Relaxed structures from a DFT study of aniline adsorbed on amorphous SiO2 with 4.1 OH per nm²

They can include metastable forms and reference structures, such as a clean host or a free molecule. Learned potentials proposed many of the starting structures, and made any amorphous part.

A slab (C6H19NO60Si29), relaxed in r2SCAN+rVV10 with the first 34 atoms held:
115
Lattice="12.0481 0 0 -0.1842 12.0409 0 0 0 32" pbc="T T F"
H 6.495 8.504 5
H 1.397 2.37 5.221
H 5.891 4.253 5.189
H 11.44 11.547 5.236
O 0.269 11.591 5.618
O 0.771 2.226 5.933
O 8.161 3.645 6.092
H 10.633 4.226 6.212
Si 6.606 3.958 6.436
Si 6.571 8.685 6.449
Si 0.771 0.764 6.654
O 7.192 10.182 6.744
H 2.94 4.14 6.884
Si 9.444 3.98 7.027
O 5.941 2.668 7.147
O 7.549 7.546 7.092
O 5.076 8.57 7.086
O 2.237 0.405 7.21
O 6.488 5.182 7.481
O 9.145 0.083 7.704
O 11.695 0.874 7.784
O 9.067 5.368 7.81
O 3.884 10.753 7.875
O 9.703 2.679 7.951
Si 7.654 6.183 7.968
Si 7.948 10.878 8
Si 3.326 0.06 8.346
Si 10.2 1.178 8.301
Si 4.285 9.267 8.312
O 8.806 9.659 8.647
O 2.967 8.441 8.835
O 6.863 11.426 9.101
O 5.329 9.28 9.562
O 2.308 11.819 9.685
Si 3.01 4.291 8.33
O 3.021 5.888 8.464
O 4.47 1.163 8.656
Si 5.362 2.512 8.662
O 4.378 3.741 8.994
O 1.798 3.594 9.151
O 7.307 6.463 9.515
Si 2.851 7.021 9.567
O 6.531 2.618 9.784
O 10.345 1.093 9.901
Si 9.177 9.48 10.223
O 1.402 6.802 10.26
O 10.653 10.025 10.511
O 11.724 3.274 10.555
O 4.132 7.031 10.584
O 9.034 3.167 10.749
Si 1.289 3.312 10.668
O 9.004 7.968 10.745
Si 7.082 11.499 10.71
Si 10.444 2.358 10.922
Si 4.983 8.398 10.917
Si 7.599 2.441 10.994
Si 7.68 7.056 10.965
Si 1.995 0.285 11.134
O 7.946 0.866 11.059
O 8.136 10.349 11.107
O 1.958 1.922 11.214
O 0.31 11.814 11.356
O 6.404 7.919 11.526
O 1.688 4.59 11.625
Si 1.155 6.134 11.721
O 5.828 11.342 11.717
Si 11.393 10.62 11.818
O 4.006 9.235 11.893
O 8.004 5.888 12.009
O 11.69 6.165 12.305
O 2.734 11.601 12.257
O 10.732 1.81 12.401
O 0.209 9.367 12.368
O 7.048 2.822 12.467
H 4.892 5.503 12.541
O 1.927 7.191 12.706
O 10.332 11.262 12.882
H 4.376 3.202 13.045
Si 3.366 10.277 12.966
Si 1.124 8.474 13.36
H 7.931 10.325 13.377
Si 5.93 11.346 13.379
Si 10.243 0.726 13.494
O 9.313 4.141 13.524
Si 8.562 5.584 13.506
N 4.788 5.788 13.509
H 4.466 6.75 13.522
O 8.706 1.073 13.827
O 6.175 0.821 13.899
Si 7.329 1.958 13.854
C 3.809 3.59 13.886
Si 11.276 6.474 13.876
O 9.683 6.706 13.923
O 2.278 9.477 13.881
O 7.119 10.386 13.889
O 4.541 10.748 13.945
H 10.136 4.102 14.032
C 3.913 4.938 14.224
H 6.4 5.722 14.176
H 2.912 1.704 14.34
O 0.081 7.773 14.395
O 7.321 5.568 14.537
C 2.982 2.749 14.614
O 11.15 0.82 14.832
O 11.582 5.165 14.793
H 0.445 4.906 14.999
H 7.244 3.833 15.077
O 7.189 2.864 15.161
C 3.194 5.433 15.311
H 10.796 1.321 15.568
H 3.286 6.478 15.587
C 2.256 3.238 15.697
C 2.376 4.581 16.047
H 1.622 2.575 16.272
H 1.843 4.971 16.908

A slab (C6H19NO60Si29), relaxed in r2SCAN+rVV10 with the first 34 atoms held:
115
Lattice="12.0481 0 0 -0.1842 12.0409 0 0 0 32" pbc="T T F"
H 6.495 8.504 5
H 1.397 2.37 5.221
H 5.891 4.253 5.189
H 11.44 11.547 5.236
O 0.269 11.591 5.618
O 0.771 2.226 5.933
O 8.161 3.645 6.092
H 10.633 4.226 6.212
Si 6.606 3.958 6.436
Si 6.571 8.685 6.449
Si 0.771 0.764 6.654
O 7.192 10.182 6.744
H 2.94 4.14 6.884
Si 9.444 3.98 7.027
O 5.941 2.668 7.147
O 7.549 7.546 7.092
O 5.076 8.57 7.086
O 2.237 0.405 7.21
O 6.488 5.182 7.481
O 9.145 0.083 7.704
O 11.695 0.874 7.784
O 9.067 5.368 7.81
O 3.884 10.753 7.875
O 9.703 2.679 7.951
Si 7.654 6.183 7.968
Si 7.948 10.878 8
Si 3.326 0.06 8.346
Si 10.2 1.178 8.301
Si 4.285 9.267 8.312
O 8.806 9.659 8.647
O 2.967 8.441 8.835
O 6.863 11.426 9.101
O 5.329 9.28 9.562
O 2.308 11.819 9.685
Si 3.018 4.296 8.329
O 3.014 5.891 8.464
O 4.472 1.164 8.662
Si 5.367 2.514 8.67
O 4.387 3.747 8.989
O 1.807 3.586 9.14
O 7.314 6.417 9.535
Si 2.844 7.021 9.575
O 6.527 2.616 9.816
O 10.355 1.099 9.903
Si 9.19 9.466 10.215
O 1.397 6.793 10.272
O 11.726 3.29 10.536
O 10.675 9.992 10.495
O 4.126 7.033 10.583
Si 1.295 3.321 10.656
O 8.993 7.954 10.712
Si 7.107 11.492 10.704
O 9.044 3.181 10.781
Si 10.458 2.372 10.909
Si 4.955 8.403 10.912
O 7.979 0.857 11.032
Si 7.614 2.428 11.011
Si 7.647 7.077 10.966
Si 2.001 0.285 11.134
O 8.171 10.354 11.106
O 1.932 1.915 11.199
O 0.328 11.781 11.366
O 6.401 7.996 11.492
O 1.691 4.583 11.619
Si 1.175 6.127 11.745
O 5.864 11.343 11.729
O 3.97 9.273 11.849
Si 11.426 10.566 11.803
O 7.927 6.042 12.167
O 2.754 11.638 12.273
O 10.747 1.837 12.402
O 11.719 6.144 12.357
O 0.227 9.317 12.362
O 7.138 2.743 12.526
O 1.968 7.195 12.694
H 4.38 2.416 12.933
O 10.368 11.216 12.876
Si 3.364 10.286 12.956
H 5.441 4.63 13.257
Si 1.168 8.451 13.366
H 7.99 10.353 13.424
Si 5.955 11.28 13.381
Si 10.321 0.696 13.453
C 3.907 3.159 13.564
C 4.503 4.4 13.749
Si 8.252 6.461 13.723
O 9.704 7.21 13.72
O 8.778 0.946 13.819
O 7.127 10.245 13.843
Si 7.409 1.853 13.889
Si 11.19 6.589 13.855
O 2.276 9.507 13.882
O 4.565 10.697 13.938
O 6.261 0.72 13.975
H 2.243 1.882 14.051
H 7.017 8.319 14.129
C 2.705 2.854 14.189
O 7.104 7.382 14.363
O 0.152 7.757 14.425
O 8.385 5.113 14.623
C 3.89 5.34 14.569
O 11.303 0.912 14.741
H 4.354 6.307 14.72
O 11.067 5.331 14.847
H 9.316 4.964 14.892
C 2.083 3.804 14.992
H 7.589 3.709 15.071
H 11.79 4.641 15.071
O 7.353 2.766 15.191
C 2.678 5.05 15.183
H 11.295 0.223 15.409
H 0.464 2.612 15.357
N 0.804 3.546 15.57
H 2.184 5.791 15.804
H 0.809 3.673 16.576

A slab (C6H19NO60Si29), relaxed in r2SCAN+rVV10 with the first 34 atoms held:
115
Lattice="12.0481 0 0 -0.1842 12.0409 0 0 0 32" pbc="T T F"
H 6.495 8.504 5
H 1.397 2.37 5.221
H 5.891 4.253 5.189
H 11.44 11.547 5.236
O 0.269 11.591 5.618
O 0.771 2.226 5.933
O 8.161 3.645 6.092
H 10.633 4.226 6.212
Si 6.606 3.958 6.436
Si 6.571 8.685 6.449
Si 0.771 0.764 6.654
O 7.192 10.182 6.744
H 2.94 4.14 6.884
Si 9.444 3.98 7.027
O 5.941 2.668 7.147
O 7.549 7.546 7.092
O 5.076 8.57 7.086
O 2.237 0.405 7.21
O 6.488 5.182 7.481
O 9.145 0.083 7.704
O 11.695 0.874 7.784
O 9.067 5.368 7.81
O 3.884 10.753 7.875
O 9.703 2.679 7.951
Si 7.654 6.183 7.968
Si 7.948 10.878 8
Si 3.326 0.06 8.346
Si 10.2 1.178 8.301
Si 4.285 9.267 8.312
O 8.806 9.659 8.647
O 2.967 8.441 8.835
O 6.863 11.426 9.101
O 5.329 9.28 9.562
O 2.308 11.819 9.685
Si 3.019 4.289 8.328
O 3.008 5.885 8.46
O 4.471 1.165 8.662
Si 5.368 2.514 8.669
O 4.389 3.748 8.99
O 1.815 3.561 9.138
O 7.316 6.414 9.536
Si 2.85 7.018 9.569
O 6.533 2.621 9.807
O 10.349 1.091 9.903
Si 9.194 9.467 10.215
O 1.407 6.785 10.27
O 11.73 3.27 10.534
O 10.683 9.978 10.505
O 4.136 7.026 10.572
Si 1.297 3.301 10.652
O 8.993 7.955 10.71
Si 7.107 11.492 10.704
O 9.046 3.178 10.784
Si 10.456 2.361 10.912
Si 4.958 8.399 10.91
O 7.968 0.861 11.037
Si 7.61 2.434 11.009
Si 7.648 7.078 10.966
Si 2.005 0.27 11.143
O 8.178 10.361 11.104
O 1.937 1.907 11.233
O 0.329 11.769 11.371
O 6.404 7.998 11.49
O 1.696 4.565 11.614
Si 1.186 6.116 11.738
O 5.861 11.334 11.724
O 3.967 9.258 11.848
Si 11.43 10.553 11.816
O 7.928 6.049 12.173
O 11.724 6.134 12.329
O 2.754 11.615 12.277
O 10.747 1.826 12.404
O 0.237 9.307 12.38
O 7.124 2.761 12.518
O 1.977 7.168 12.701
O 10.362 11.208 12.878
Si 3.366 10.266 12.963
Si 1.178 8.426 13.379
H 8.007 10.412 13.448
Si 5.949 11.289 13.376
Si 10.306 0.689 13.457
H 3.229 3.16 13.56
H 5.183 4.669 13.642
Si 8.262 6.482 13.722
O 9.723 7.206 13.713
O 8.756 0.946 13.801
Si 11.198 6.565 13.831
O 7.139 10.277 13.848
Si 7.392 1.862 13.875
O 2.286 9.483 13.893
O 4.572 10.683 13.937
O 6.233 0.738 13.956
H 7.071 8.384 14.105
C 3.235 4.007 14.238
H 1.028 2.708 14.281
C 4.332 4.858 14.289
O 7.151 7.45 14.355
O 0.154 7.725 14.423
O 8.362 5.144 14.642
O 11.272 0.912 14.748
H 11.782 4.534 14.771
O 11.075 5.268 14.78
H 9.292 4.957 14.887
N 0.95 3.454 14.961
H 7.571 3.719 15.064
C 2.135 4.247 15.056
O 7.337 2.775 15.178
C 4.347 5.938 15.165
H 5.206 6.594 15.2
H 11.255 0.244 15.435
H 0.694 3.029 15.845
C 2.144 5.328 15.935
C 3.251 6.162 15.991
H 1.277 5.52 16.557
H 3.253 7.001 16.677

A slab (C6H19NO60Si29), relaxed in r2SCAN+rVV10 with the first 34 atoms held:
115
Lattice="12.0481 0 0 -0.1842 12.0409 0 0 0 32" pbc="T T F"
H 6.495 8.504 5
H 1.397 2.37 5.221
H 5.891 4.253 5.189
H 11.44 11.547 5.236
O 0.269 11.591 5.618
O 0.771 2.226 5.933
O 8.161 3.645 6.092
H 10.633 4.226 6.212
Si 6.606 3.958 6.436
Si 6.571 8.685 6.449
Si 0.771 0.764 6.654
O 7.192 10.182 6.744
H 2.94 4.14 6.884
Si 9.444 3.98 7.027
O 5.941 2.668 7.147
O 7.549 7.546 7.092
O 5.076 8.57 7.086
O 2.237 0.405 7.21
O 6.488 5.182 7.481
O 9.145 0.083 7.704
O 11.695 0.874 7.784
O 9.067 5.368 7.81
O 3.884 10.753 7.875
O 9.703 2.679 7.951
Si 7.654 6.183 7.968
Si 7.948 10.878 8
Si 3.326 0.06 8.346
Si 10.2 1.178 8.301
Si 4.285 9.267 8.312
O 8.806 9.659 8.647
O 2.967 8.441 8.835
O 6.863 11.426 9.101
O 5.329 9.28 9.562
O 2.308 11.819 9.685
Si 3.013 4.293 8.328
O 3.012 5.889 8.45
O 4.472 1.163 8.661
Si 5.364 2.515 8.668
O 4.383 3.747 8.989
O 1.805 3.585 9.146
O 7.319 6.418 9.536
Si 2.851 7.016 9.564
O 6.528 2.623 9.809
O 10.344 1.095 9.904
Si 9.195 9.47 10.215
O 1.406 6.788 10.263
O 11.726 3.276 10.543
O 10.68 9.994 10.504
O 4.138 7.024 10.563
Si 1.296 3.312 10.664
O 8.995 7.958 10.717
Si 7.102 11.486 10.704
O 9.038 3.175 10.793
Si 10.454 2.363 10.918
Si 4.956 8.395 10.908
O 7.954 0.858 11.048
Si 7.604 2.43 11.01
Si 7.651 7.08 10.965
Si 2.007 0.28 11.14
O 8.176 10.358 11.104
O 1.943 1.911 11.207
O 0.333 11.778 11.379
O 6.402 7.99 11.496
O 1.692 4.578 11.622
Si 1.188 6.125 11.734
O 5.859 11.309 11.723
O 3.962 9.252 11.845
Si 11.419 10.574 11.818
O 7.941 6.037 12.163
O 11.722 6.153 12.331
O 2.766 11.625 12.27
O 10.737 1.829 12.407
O 0.212 9.317 12.383
O 7.099 2.761 12.518
O 1.971 7.192 12.69
O 10.35 11.225 12.878
Si 3.367 10.272 12.954
H 5.577 4.476 13.075
H 4.002 2.645 13.219
Si 1.171 8.448 13.367
H 8.005 10.373 13.444
Si 5.953 11.26 13.374
Si 10.303 0.704 13.473
N 4.927 5.112 13.511
Si 8.272 6.428 13.72
O 8.748 0.965 13.811
Si 11.216 6.582 13.834
O 9.72 7.173 13.752
O 7.138 10.244 13.848
O 6.229 0.712 13.942
Si 7.37 1.85 13.877
C 3.452 3.244 13.938
H 5.353 5.938 13.905
O 2.279 9.499 13.883
O 4.574 10.661 13.937
H 7.034 8.283 14.145
C 3.873 4.558 14.2
H 2.028 1.705 14.351
O 7.113 7.341 14.365
O 0.164 7.738 14.428
C 2.341 2.72 14.572
O 8.39 5.067 14.601
O 11.255 0.929 14.763
O 11.128 5.278 14.799
H 11.919 4.724 14.918
H 9.305 4.876 14.876
H 7.531 3.691 15.084
C 3.156 5.313 15.139
O 7.259 2.758 15.181
H 3.478 6.325 15.362
H 11.153 0.354 15.523
C 1.626 3.474 15.504
C 2.058 4.77 15.789
H 0.789 3.033 16.032
H 1.541 5.365 16.534

A slab (H12O60Si29), relaxed in r2SCAN+rVV10 with the first 34 atoms held:
101
Lattice="12.0481 0 0 -0.1842 12.0409 0 0 0 28" pbc="T T F"
H 6.495 8.504 5
H 1.397 2.37 5.221
H 5.891 4.253 5.189
H 11.44 11.547 5.236
O 0.269 11.591 5.618
O 0.771 2.226 5.933
O 8.161 3.645 6.092
H 10.633 4.226 6.212
Si 6.606 3.958 6.436
Si 6.571 8.685 6.449
Si 0.771 0.764 6.654
O 7.192 10.182 6.744
H 2.94 4.14 6.884
Si 9.444 3.98 7.027
O 5.941 2.668 7.147
O 7.549 7.546 7.092
O 5.076 8.57 7.086
O 2.237 0.405 7.21
O 6.488 5.182 7.481
O 9.145 0.083 7.704
O 11.695 0.874 7.784
O 9.067 5.368 7.81
O 3.884 10.753 7.875
O 9.703 2.679 7.951
Si 7.654 6.183 7.968
Si 7.948 10.878 8
Si 3.326 0.06 8.346
Si 10.2 1.178 8.301
Si 4.285 9.267 8.312
O 8.806 9.659 8.647
O 2.967 8.441 8.835
O 6.863 11.426 9.101
O 5.329 9.28 9.562
O 2.308 11.819 9.685
Si 3.013 4.296 8.33
O 3.022 5.892 8.46
O 4.471 1.162 8.656
Si 5.362 2.512 8.663
O 4.378 3.741 8.989
O 1.798 3.609 9.158
O 7.309 6.462 9.517
Si 2.859 7.021 9.57
O 6.535 2.615 9.784
O 10.347 1.095 9.902
Si 9.182 9.48 10.221
O 1.412 6.795 10.273
O 10.66 10.022 10.503
O 11.724 3.279 10.558
O 4.135 7.033 10.583
Si 1.291 3.316 10.672
O 9.003 7.968 10.745
Si 7.088 11.499 10.708
O 9.034 3.171 10.758
Si 10.445 2.361 10.921
Si 4.975 8.399 10.921
Si 7.598 2.44 10.996
Si 7.668 7.07 10.96
Si 2.003 0.289 11.136
O 7.952 0.865 11.059
O 8.147 10.353 11.107
O 1.955 1.925 11.213
O 0.318 11.813 11.358
O 6.406 7.941 11.528
O 1.686 4.582 11.65
Si 1.171 6.131 11.733
O 5.839 11.337 11.719
Si 11.402 10.618 11.81
O 3.993 9.252 11.874
O 7.987 5.914 12.027
O 11.703 6.16 12.326
O 2.747 11.614 12.258
O 10.732 1.815 12.403
O 0.215 9.359 12.354
O 7.06 2.808 12.477
O 1.932 7.185 12.727
O 10.337 11.26 12.872
Si 3.373 10.287 12.961
H 7.938 10.313 13.346
Si 1.142 8.487 13.355
Si 5.943 11.328 13.378
Si 10.253 0.722 13.491
Si 8.579 5.635 13.501
O 9.286 4.18 13.561
O 8.719 1.067 13.843
O 6.194 0.796 13.915
Si 7.335 1.941 13.853
Si 11.279 6.522 13.875
O 9.688 6.773 13.887
O 2.278 9.5 13.878
O 7.138 10.364 13.878
O 4.557 10.728 13.944
H 10.076 4.113 14.115
O 0.092 7.804 14.402
O 7.376 5.615 14.599
H 6.72 6.315 14.601
O 11.168 0.833 14.823
O 11.539 5.233 14.847
H 7.192 3.81 15.079
O 7.193 2.847 15.166
H 0.379 5.043 15.155
H 10.753 1.174 15.616
